Relaxed structures: P63/mmc Ta3AlC2(0001) on Fm-3m Cu(111)

9 cells of Ta3AlC2(0001) on 13 of Cu(111), with [2-1-10] along [3-41]; the film is strained by −1.6% and −1.6% in the plane and +1.4% along its normal. The learned potential PET-MAD placed the film on the substrate, for up to three pairs of terminations. DFT then relaxed up to 6 Å on each side of the interface, with the rest of the substrate held and the rest of the film rigid, and the same atoms of each slab alone.

The interface (18 Al, 36 C, 78 Cu and 54 Ta atoms), relaxed in r2SCAN+rVV10:
186
Lattice="-2.5239 8.7432 0 -6.3098 -6.5574 0 0 0 43.2" pbc="T T F"
Cu -6.309 -3.648 6.806
Cu -3.785 -3.648 6.806
Cu -7.571 -1.462 6.806
Cu -5.047 -1.462 6.806
Cu -2.523 -1.462 6.806
Cu -6.309 0.724 6.806
Cu -3.785 0.724 6.806
Cu -1.261 0.724 6.806
Cu -7.571 2.909 6.806
Cu -5.047 2.909 6.806
Cu -2.523 2.909 6.806
Cu -3.785 5.095 6.806
Cu -2.523 7.281 6.806
Cu -6.31 -5.106 8.833
Cu -5.048 -2.92 8.833
Cu -6.31 -0.734 8.833
Cu -3.786 -0.734 8.833
Cu -1.262 -0.734 8.833
Cu -7.572 1.452 8.833
Cu -5.048 1.452 8.833
Cu -2.524 1.452 8.833
Cu -6.31 3.638 8.833
Cu -3.786 3.638 8.833
Cu -1.262 3.638 8.833
Cu -5.048 5.823 8.833
Cu -2.524 5.823 8.833
Cu -5.043 -4.369 10.866
Cu -6.305 -2.184 10.866
Cu -3.781 -2.184 10.866
Cu -7.567 0.002 10.866
Cu -5.043 0.002 10.866
Cu -2.519 0.002 10.866
Cu -8.829 2.188 10.866
Cu -6.305 2.188 10.866
Cu -3.781 2.188 10.866
Cu -1.257 2.188 10.866
Cu -5.043 4.374 10.866
Cu -2.519 4.374 10.866
Cu -3.781 6.559 10.866
Cu -6.314 -3.631 12.919
Cu -3.804 -3.644 12.909
Cu -7.563 -1.455 12.905
Cu -2.545 -1.453 12.889
Cu -5.071 -1.45 12.925
Cu -6.31 0.743 12.946
Cu -3.788 0.733 12.948
Cu -1.26 0.754 12.906
Cu -7.567 2.941 12.924
Cu -5.044 2.918 12.949
Cu -2.515 2.908 12.93
Cu -3.779 5.093 12.891
Cu -2.518 7.309 12.887
Cu -1.311 -0.696 14.867
Cu -5.048 5.793 14.876
Cu -2.492 5.863 14.875
Cu -6.335 -5.056 14.987
Cu -5.069 -2.925 14.986
Cu -3.864 -0.782 14.969
Cu -6.365 -0.697 15.027
Cu -2.53 1.419 15.026
Cu -5.056 1.469 15.021
Cu -7.599 1.567 14.966
Cu -3.704 3.623 14.977
Cu -6.277 3.686 15.027
Cu -1.236 3.659 14.991
Cu -3.786 6.578 16.759
Cu -3.69 -2.542 17.02
Cu -2.79 -0.256 17.049
Cu -0.382 0.114 17.015
Cu -7.68 0.353 17.04
Cu -2.27 4.649 17.031
Cu -5.134 -4.497 17.096
Cu -6.16 -2.182 17.102
Cu -5.193 0.002 17.104
Cu -3.75 2.079 17.111
Cu -6.272 2.308 17.106
Cu -1.374 2.323 17.097
Cu -4.714 4.3 17.055
Ta -6.357 -3.652 19.321
Ta -4.271 -1.456 19.292
Ta -7.179 -0.768 19.292
Ta -2.133 0.748 19.307
Ta -5.092 1.444 19.329
Ta -8.016 2.184 19.297
Ta -2.992 3.609 19.301
Ta -5.965 4.356 19.301
Ta -3.838 6.536 19.256
C -2.99 -2.673 20.542
C -0.881 -0.497 20.539
C -2.574 5.336 20.542
C -5.095 -4.868 20.58
C -5.929 -1.948 20.581
C -3.822 0.238 20.564
C -6.776 0.957 20.563
C -1.729 2.426 20.584
C -4.679 3.153 20.565
Ta -4.668 -3.159 21.877
Ta -2.564 -0.978 21.865
Ta -5.513 -0.247 21.886
Ta -0.464 1.206 21.883
Ta -3.411 1.939 21.89
Ta -6.355 2.667 21.89
Ta -1.313 4.126 21.878
Ta -4.253 4.856 21.867
Ta -2.151 7.035 21.864
C -6.354 -3.647 23.207
C -4.247 -1.461 23.208
C -7.197 -0.731 23.209
C -2.149 0.721 23.209
C -5.092 1.452 23.214
C -8.038 2.177 23.209
C -2.991 3.642 23.209
C -5.931 4.368 23.209
C -3.829 6.553 23.206
Ta -5.09 -4.858 24.492
Ta -2.987 -2.672 24.492
Ta -5.932 -1.944 24.492
Ta -0.884 -0.486 24.492
Ta -3.828 0.242 24.492
Ta -6.773 0.971 24.492
Ta -1.725 2.428 24.492
Ta -4.67 3.157 24.492
Ta -2.566 5.342 24.492
Al -4.668 -3.158 26.735
Al -2.564 -0.972 26.735
Al -5.509 -0.243 26.735
Al -0.461 1.214 26.735
Al -3.406 1.943 26.735
Al -6.35 2.671 26.735
Al -1.302 4.128 26.735
Al -4.247 4.857 26.735
Al -2.144 7.043 26.735
Ta -5.09 -4.855 28.976
Ta -2.987 -2.669 28.976
Ta -5.931 -1.941 28.976
Ta -0.883 -0.484 28.976
Ta -3.828 0.245 28.976
Ta -6.772 0.974 28.976
Ta -1.725 2.431 28.976
Ta -4.669 3.159 28.976
Ta -2.566 5.345 28.976
C -6.351 -3.642 30.273
C -4.248 -1.456 30.273
C -7.193 -0.727 30.273
C -2.145 0.73 30.273
C -5.09 1.459 30.273
C -8.034 2.187 30.273
C -2.986 3.644 30.273
C -5.931 4.373 30.273
C -3.828 6.559 30.273
Ta -4.669 -3.156 31.592
Ta -2.565 -0.97 31.592
Ta -5.51 -0.241 31.592
Ta -0.462 1.216 31.592
Ta -3.407 1.944 31.592
Ta -6.351 2.673 31.592
Ta -1.303 4.13 31.592
Ta -4.248 4.859 31.592
Ta -2.145 7.045 31.592
C -5.091 -4.856 32.916
C -2.987 -2.67 32.916
C -5.932 -1.942 32.916
C -0.884 -0.485 32.916
C -3.829 0.244 32.916
C -6.773 0.973 32.916
C -1.726 2.43 32.916
C -4.67 3.158 32.916
C -2.567 5.344 32.916
Ta -6.354 -3.641 34.191
Ta -4.25 -1.455 34.191
Ta -7.195 -0.727 34.191
Ta -2.147 0.731 34.191
Ta -5.092 1.459 34.191
Ta -8.036 2.188 34.191
Ta -2.988 3.645 34.191
Ta -5.933 4.374 34.191
Ta -3.83 6.559 34.191
Al -4.669 -3.159 36.408
Al -2.565 -0.974 36.408
Al -5.51 -0.245 36.408
Al -0.462 1.212 36.408
Al -3.407 1.941 36.408
Al -6.351 2.669 36.408
Al -1.303 4.126 36.408
Al -4.248 4.855 36.408
Al -2.145 7.041 36.408

The strained slab of P63/mmc Ta3AlC2(0001) alone (18 Al, 36 C and 54 Ta atoms), relaxed in r2SCAN+rVV10:
108
Lattice="-2.5239 8.7432 0 -6.3098 -6.5574 0 0 0 30.24" pbc="T T F"
Ta -6.378 -3.683 6.594
Ta -4.274 -1.497 6.594
Ta -7.219 -0.769 6.594
Ta -2.171 0.689 6.594
Ta -5.116 1.417 6.594
Ta -8.06 2.146 6.594
Ta -3.012 3.603 6.594
Ta -5.957 4.331 6.594
Ta -3.854 6.517 6.594
C -5.113 -4.886 7.83
C -3.009 -2.7 7.83
C -5.954 -1.971 7.83
C -0.906 -0.514 7.83
C -3.851 0.215 7.83
C -6.795 0.943 7.83
C -1.747 2.4 7.83
C -4.692 3.129 7.83
C -2.589 5.315 7.83
Ta -4.693 -3.19 9.144
Ta -2.59 -1.004 9.144
Ta -5.534 -0.275 9.144
Ta -0.486 1.182 9.144
Ta -3.431 1.911 9.144
Ta -6.375 2.639 9.144
Ta -1.328 4.096 9.144
Ta -4.272 4.825 9.144
Ta -2.169 7.011 9.144
C -6.374 -3.671 10.484
C -4.271 -1.485 10.484
C -7.216 -0.756 10.484
C -2.168 0.701 10.484
C -5.112 1.429 10.484
C -8.057 2.158 10.484
C -3.009 3.615 10.484
C -5.954 4.344 10.485
C -3.85 6.53 10.484
Ta -5.109 -4.87 11.771
Ta -3.006 -2.684 11.771
Ta -5.95 -1.956 11.771
Ta -0.902 -0.498 11.771
Ta -3.847 0.23 11.771
Ta -6.792 0.959 11.771
Ta -1.744 2.416 11.771
Ta -4.688 3.145 11.771
Ta -2.585 5.33 11.771
Al -4.686 -3.17 14.013
Al -2.583 -0.984 14.013
Al -5.527 -0.255 14.013
Al -0.48 1.202 14.013
Al -3.424 1.931 14.013
Al -6.369 2.659 14.013
Al -1.321 4.116 14.013
Al -4.266 4.845 14.013
Al -2.162 7.031 14.013
Ta -5.108 -4.867 16.255
Ta -3.005 -2.682 16.255
Ta -5.95 -1.953 16.255
Ta -0.902 -0.496 16.255
Ta -3.846 0.233 16.255
Ta -6.791 0.961 16.255
Ta -1.743 2.419 16.255
Ta -4.688 3.147 16.255
Ta -2.584 5.333 16.255
C -6.37 -3.654 17.551
C -4.267 -1.468 17.551
C -7.211 -0.739 17.551
C -2.163 0.718 17.551
C -5.108 1.446 17.551
C -8.053 2.175 17.551
C -3.005 3.632 17.551
C -5.949 4.361 17.551
C -3.846 6.547 17.551
Ta -4.687 -3.168 18.87
Ta -2.584 -0.982 18.87
Ta -5.529 -0.253 18.87
Ta -0.481 1.204 18.87
Ta -3.425 1.932 18.87
Ta -6.37 2.661 18.87
Ta -1.322 4.118 18.87
Ta -4.266 4.847 18.87
Ta -2.163 7.033 18.87
C -5.109 -4.868 20.194
C -3.006 -2.682 20.194
C -5.951 -1.954 20.194
C -0.903 -0.497 20.194
C -3.847 0.232 20.194
C -6.792 0.961 20.194
C -1.744 2.418 20.194
C -4.689 3.146 20.194
C -2.585 5.332 20.194
Ta -6.372 -3.653 21.47
Ta -4.269 -1.467 21.47
Ta -7.213 -0.739 21.47
Ta -2.165 0.719 21.47
Ta -5.11 1.447 21.47
Ta -8.055 2.176 21.47
Ta -3.007 3.633 21.47
Ta -5.951 4.362 21.47
Ta -3.848 6.547 21.47
Al -4.687 -3.172 23.686
Al -2.584 -0.986 23.686
Al -5.529 -0.257 23.686
Al -0.481 1.2 23.686
Al -3.425 1.929 23.686
Al -6.37 2.657 23.686
Al -1.322 4.114 23.686
Al -4.267 4.843 23.686
Al -2.163 7.029 23.686

The interface (18 Al, 36 C, 78 Cu and 54 Ta atoms), relaxed in r2SCAN+rVV10:
186
Lattice="-2.5239 8.7432 0 -6.3098 -6.5574 0 0 0 43.2" pbc="T T F"
Cu -6.309 -3.648 6.886
Cu -3.785 -3.648 6.886
Cu -7.571 -1.462 6.886
Cu -5.047 -1.462 6.886
Cu -2.523 -1.462 6.886
Cu -6.309 0.724 6.886
Cu -3.785 0.724 6.886
Cu -1.261 0.724 6.886
Cu -7.571 2.909 6.886
Cu -5.047 2.909 6.886
Cu -2.523 2.909 6.886
Cu -3.785 5.095 6.886
Cu -2.523 7.281 6.886
Cu -6.31 -5.106 8.914
Cu -5.048 -2.92 8.914
Cu -6.31 -0.734 8.914
Cu -3.786 -0.734 8.914
Cu -1.262 -0.734 8.914
Cu -7.572 1.452 8.914
Cu -5.048 1.452 8.914
Cu -2.524 1.452 8.914
Cu -6.31 3.638 8.914
Cu -3.786 3.638 8.914
Cu -1.262 3.638 8.914
Cu -5.048 5.823 8.914
Cu -2.524 5.823 8.914
Cu -5.043 -4.369 10.946
Cu -6.305 -2.184 10.946
Cu -3.781 -2.184 10.946
Cu -7.567 0.002 10.946
Cu -5.043 0.002 10.946
Cu -2.519 0.002 10.946
Cu -8.829 2.188 10.946
Cu -6.305 2.188 10.946
Cu -3.781 2.188 10.946
Cu -1.257 2.188 10.946
Cu -5.043 4.374 10.946
Cu -2.519 4.374 10.946
Cu -3.781 6.559 10.946
Cu -6.331 -3.636 12.981
Cu -3.786 -3.629 12.954
Cu -7.583 -1.449 13.023
Cu -5.058 -1.438 12.99
Cu -2.523 -1.425 12.977
Cu -6.31 0.734 13.021
Cu -3.782 0.746 13.002
Cu -1.272 0.745 13.003
Cu -7.579 2.922 12.989
Cu -5.039 2.913 12.981
Cu -2.526 2.912 13.004
Cu -3.779 5.111 12.987
Cu -2.524 7.307 13.019
Cu -6.327 -5.097 15.03
Cu -5.075 -2.923 14.957
Cu -3.816 -0.682 15.021
Cu -6.28 3.663 14.961
Cu -3.764 3.676 15.022
Cu -5.061 5.89 14.952
Cu -6.333 -0.73 15.079
Cu -1.293 -0.67 15.063
Cu -7.554 1.49 15.079
Cu -5.025 1.486 15.064
Cu -2.536 1.482 15.115
Cu -1.282 3.637 15.066
Cu -2.546 5.883 15.077
Cu -3.882 -2.179 16.943
Cu -4.99 -4.418 16.965
Cu -5.019 4.497 16.956
Cu -6.308 -2.272 17.095
Cu -5.136 0.018 17.137
Cu -8.82 2.163 17.139
Cu -6.226 2.274 17.1
Cu -2.495 4.47 17.14
Cu -3.898 6.647 17.094
Cu -7.588 0.037 17.186
Cu -2.67 0.019 17.236
Cu -1.209 2.123 17.244
Cu -3.753 2.334 17.237
Al -5.652 -3.969 19.214
Al -3.23 -1.861 19.21
Al -6.337 -1.097 19.23
Al -7.288 1.706 19.23
Al -5.158 3.737 19.212
Al -2.917 6.023 19.23
Al -1.279 0.325 19.256
Al -4.213 0.959 19.254
Al -2.211 3.174 19.257
Ta -5.091 -2.395 21.438
Ta -6.796 3.425 21.442
Ta -4.673 5.596 21.437
Ta -2.986 -0.216 21.47
Ta -5.939 0.515 21.464
Ta -0.898 1.972 21.473
Ta -3.84 2.687 21.47
Ta -1.729 4.875 21.463
Ta -2.579 7.791 21.466
C -5.941 -5.804 22.733
C -3.836 -3.616 22.717
C -6.772 -2.884 22.733
C -1.733 -1.44 22.732
C -4.677 -0.7 22.731
C -7.621 0.027 22.735
C -2.575 1.484 22.747
C -5.527 2.218 22.733
C -3.415 4.397 22.732
Ta -5.516 -4.101 24.046
Ta -3.416 -1.92 24.045
Ta -5.101 3.914 24.046
Ta -6.358 -1.188 24.052
Ta -1.311 0.266 24.056
Ta -4.26 0.998 24.055
Ta -7.203 1.728 24.053
Ta -2.152 3.186 24.054
Ta -2.995 6.096 24.052
C -5.097 -2.399 25.367
C -2.994 -0.213 25.367
C -5.939 0.515 25.367
C -0.891 1.972 25.367
C -3.835 2.701 25.367
C -6.78 3.43 25.367
C -1.732 4.887 25.367
C -4.677 5.615 25.367
C -2.573 7.801 25.367
Ta -5.938 -5.799 26.663
Ta -3.835 -3.613 26.663
Ta -6.78 -2.885 26.663
Ta -1.732 -1.427 26.663
Ta -4.676 -0.699 26.663
Ta -7.621 0.03 26.663
Ta -2.573 1.487 26.663
Ta -5.518 2.216 26.663
Ta -3.415 4.401 26.663
Al -5.516 -4.098 28.905
Al -3.413 -1.913 28.905
Al -6.357 -1.184 28.905
Al -1.309 0.273 28.905
Al -4.254 1.002 28.905
Al -7.199 1.73 28.905
Al -2.151 3.188 28.905
Al -5.095 3.916 28.905
Al -2.992 6.102 28.905
Ta -5.937 -5.8 31.146
Ta -3.834 -3.614 31.146
Ta -6.778 -2.885 31.146
Ta -1.73 -1.428 31.146
Ta -4.675 -0.7 31.146
Ta -7.62 0.029 31.146
Ta -2.572 1.486 31.146
Ta -5.516 2.215 31.146
Ta -3.413 4.401 31.146
C -5.095 -2.397 32.438
C -2.991 -0.212 32.438
C -5.936 0.517 32.438
C -0.888 1.974 32.438
C -3.833 2.703 32.438
C -6.777 3.431 32.438
C -1.73 4.889 32.438
C -4.674 5.617 32.438
C -2.571 7.803 32.438
Ta -5.517 -4.094 33.778
Ta -3.414 -1.908 33.778
Ta -6.358 -1.179 33.778
Ta -1.31 0.278 33.778
Ta -4.255 1.006 33.778
Ta -7.2 1.735 33.778
Ta -2.152 3.192 33.778
Ta -5.096 3.921 33.778
Ta -2.993 6.107 33.778
C -5.936 -5.795 35.092
C -3.833 -3.609 35.092
C -6.778 -2.88 35.092
C -1.73 -1.423 35.092
C -4.675 -0.694 35.092
C -7.619 0.034 35.092
C -2.571 1.491 35.092
C -5.516 2.22 35.092
C -3.413 4.406 35.092
Ta -5.099 -2.394 36.362
Ta -2.996 -0.209 36.362
Ta -5.94 0.52 36.362
Ta -0.892 1.977 36.362
Ta -3.837 2.706 36.362
Ta -6.782 3.434 36.362
Ta -1.734 4.892 36.362
Ta -4.678 5.62 36.362
Ta -2.575 7.806 36.362

The strained slab of P63/mmc Ta3AlC2(0001) alone (18 Al, 36 C and 54 Ta atoms), relaxed in r2SCAN+rVV10:
108
Lattice="-2.5239 8.7432 0 -6.3098 -6.5574 0 0 0 30.24" pbc="T T F"
Al -5.521 -4.111 6.54
Al -3.418 -1.926 6.54
Al -6.361 -1.197 6.54
Al -1.314 0.26 6.54
Al -4.259 0.989 6.54
Al -7.203 1.718 6.54
Al -2.155 3.174 6.539
Al -5.1 3.903 6.54
Al -2.997 6.09 6.54
Ta -5.101 -2.417 8.778
Ta -2.998 -0.231 8.778
Ta -5.943 0.497 8.778
Ta -0.895 1.954 8.778
Ta -3.839 2.683 8.778
Ta -6.784 3.412 8.778
Ta -1.736 4.869 8.778
Ta -4.681 5.597 8.778
Ta -2.578 7.783 8.778
C -5.941 -5.812 10.058
C -3.838 -3.627 10.058
C -6.783 -2.898 10.058
C -1.735 -1.441 10.058
C -4.679 -0.712 10.058
C -7.624 0.016 10.058
C -2.576 1.473 10.058
C -5.521 2.202 10.058
C -3.417 4.388 10.058
Ta -5.521 -4.111 11.384
Ta -3.417 -1.925 11.385
Ta -6.362 -1.196 11.384
Ta -1.314 0.261 11.384
Ta -4.259 0.99 11.385
Ta -7.203 1.718 11.385
Ta -2.155 3.175 11.384
Ta -5.1 3.904 11.384
Ta -2.997 6.09 11.384
C -5.099 -2.408 12.69
C -2.996 -0.222 12.69
C -5.941 0.506 12.69
C -0.893 1.963 12.69
C -3.837 2.692 12.69
C -6.782 3.421 12.69
C -1.734 4.878 12.69
C -4.679 5.606 12.69
C -2.575 7.792 12.69
Ta -5.94 -5.808 13.986
Ta -3.837 -3.622 13.986
Ta -6.782 -2.894 13.986
Ta -1.734 -1.436 13.986
Ta -4.678 -0.708 13.986
Ta -7.623 0.021 13.986
Ta -2.575 1.478 13.986
Ta -5.52 2.206 13.986
Ta -3.417 4.392 13.986
Al -5.518 -4.108 16.228
Al -3.415 -1.922 16.228
Al -6.359 -1.193 16.228
Al -1.311 0.264 16.228
Al -4.256 0.993 16.228
Al -7.2 1.721 16.228
Al -2.153 3.178 16.228
Al -5.097 3.907 16.228
Al -2.994 6.093 16.228
Ta -5.939 -5.809 18.469
Ta -3.836 -3.623 18.469
Ta -6.78 -2.895 18.469
Ta -1.732 -1.437 18.469
Ta -4.677 -0.709 18.469
Ta -7.622 0.02 18.469
Ta -2.574 1.477 18.469
Ta -5.518 2.206 18.469
Ta -3.415 4.391 18.469
C -5.097 -2.406 19.761
C -2.993 -0.221 19.761
C -5.938 0.508 19.761
C -0.89 1.965 19.761
C -3.835 2.694 19.761
C -6.779 3.422 19.761
C -1.732 4.88 19.761
C -4.676 5.608 19.761
C -2.573 7.794 19.761
Ta -5.519 -4.103 21.101
Ta -3.416 -1.917 21.101
Ta -6.36 -1.188 21.101
Ta -1.312 0.269 21.101
Ta -4.257 0.997 21.101
Ta -7.202 1.726 21.101
Ta -2.154 3.183 21.101
Ta -5.098 3.912 21.101
Ta -2.995 6.097 21.101
C -5.938 -5.804 22.415
C -3.835 -3.618 22.415
C -6.78 -2.889 22.415
C -1.732 -1.432 22.415
C -4.676 -0.704 22.415
C -7.621 0.025 22.415
C -2.573 1.482 22.415
C -5.518 2.211 22.415
C -3.415 4.397 22.415
Ta -5.101 -2.403 23.685
Ta -2.998 -0.218 23.685
Ta -5.942 0.511 23.685
Ta -0.894 1.968 23.685
Ta -3.839 2.697 23.685
Ta -6.784 3.425 23.685
Ta -1.736 4.883 23.685
Ta -4.68 5.611 23.685
Ta -2.577 7.797 23.685
